Relaxed crystal structures

La2MoO6 (P21), no spin, relaxed in r2SCAN:
{"group": "P2_1", "cell": {"a": 9.512, "b": 5.477, "c": 4.295, "beta": 89.54}, "sites": [["Mo", "2a", 0.2496, 0.012, 0.0095], ["La", "2a", 0.5806, 0.0227, 0.7234], ["La", "2a", 0.9129, 1.0211, 0.2768], ["O", "2a", 0.4198, 0.0122, 0.2451], ["O", "2a", 0.1581, 0.2366, 0.2662], ["O", "2a", 0.1759, 0.7283, 0.2393], ["O", "2a", 0.0802, 0.9886, 0.7763], ["O", "2a", 0.3415, 0.765, 0.7628], ["O", "2a", 0.3272, 0.2724, 0.7729]]}

La2MoO6 (C2/c), no spin, relaxed in r2SCAN:
{"group": "C2/c", "cell": {"a": 5.629, "b": 11.889, "c": 7.294, "beta": 92.41}, "sites": [["La", "8f", 0.0085, 0.1605, 0.0033], ["Mo", "4e", 0, 0.4087, 0.25], ["O", "8f", 0.0465, 0.3663, 0.011], ["O", "8f", 0.2257, 0.0118, 0.7126], ["O", "8f", 0.2357, 0.2625, 0.2779]]}

La2MoO6 (P-1), relaxed in r2SCAN:
{"group": "P-1", "cell": {"a": 8.283, "b": 5.43, "c": 7.178, "alpha": 68.28, "beta": 90.44, "gamma": 64.11}, "sites": [["Mo", "2i", 0.1445, 0.9898, 0.9224], ["La", "2i", 0.3888, 0.2415, 0.1395], ["La", "2i", 0.2477, 0.6626, 0.5594], ["O", "2i", 0.9312, 0.3319, 0.9373], ["O", "2i", 0.2851, 0.2223, 0.8284], ["O", "2i", 0.3518, 0.6756, 0.8547], ["O", "2i", 0.2953, 0.8337, 0.1844], ["O", "2i", 0.042, 0.0884, 0.6494], ["O", "2i", 0.4936, 0.1425, 0.4981]]}

La2MoO6 (Pm), no spin, relaxed in r2SCAN:
{"group": "Pm", "cell": {"a": 5.609, "b": 8.514, "c": 5.759, "beta": 117.98}, "sites": [["Mo", "2c", 0, 0.1478, 0], ["La", "1a", 0.3307, 0, 0.6637], ["La", "2c", 0.6702, 0.267, 0.3427], ["La", "1b", 0.2837, 0.5, 0.6581], ["O", "1a", 0.7879, 0, 0.6684], ["O", "1a", 0.339, 0, 0.1241], ["O", "1a", 0.9314, 0, 0.259], ["O", "2c", 0.2064, 0.2664, 0.3213], ["O", "2c", 0.6616, 0.2241, 0.897], ["O", "2c", 0.1298, 0.2367, 0.7872], ["O", "1b", 0.839, 0.5, 0.5821], ["O", "1b", 0.4189, 0.5, 0.1132], ["O", "1b", 0.6665, 0.5, 0.0839]]}

La2MoO6 (P-3c1), relaxed in r2SCAN:
{"group": "P-3c1", "cell": {"a": 5.474, "c": 8.636}, "sites": [["Mo", "2b", 0, 0, 0], ["La", "4d", "1/3", "2/3", 0.3612], ["O", "12g", 0.2012, 0.3384, 0.1187]]}

La2MoO6 (P-6), no spin, relaxed in r2SCAN:
{"group": "P-6", "cell": {"a": 5.835, "c": 9.092}, "sites": [["Mo", "2g", 0, 0, 0.1628], ["La", "1c", "1/3", "2/3", 0], ["La", "2i", "2/3", "1/3", 0.3161], ["La", "1d", "1/3", "2/3", 0.5], ["O", "3j", 0.7753, 0.7275, 0], ["O", "6l", 0.2274, 0.3211, 0.238], ["O", "3k", 0.6788, 0.6036, 0.5]]}

La2MoO6 (I-42m), relaxed in SCAN:
{"group": "I-42m", "cell": {"a": 4.27, "c": 16.197}, "sites": [["La", "4e", 0, 0, 0.3202], ["Mo", "2a", 0, 0, 0], ["O", "4d", 0, 0.5, 0.25], ["O", "8i", 0.232, 0.232, 0.066]]}

La2MoO6 (P-3c1), relaxed in SCAN:
{"group": "P-3c1", "cell": {"a": 5.469, "c": 8.641}, "sites": [["Mo", "2b", 0, 0, 0], ["La", "4d", "1/3", "2/3", 0.3611], ["O", "12g", 0.2042, 0.3384, 0.1183]]}
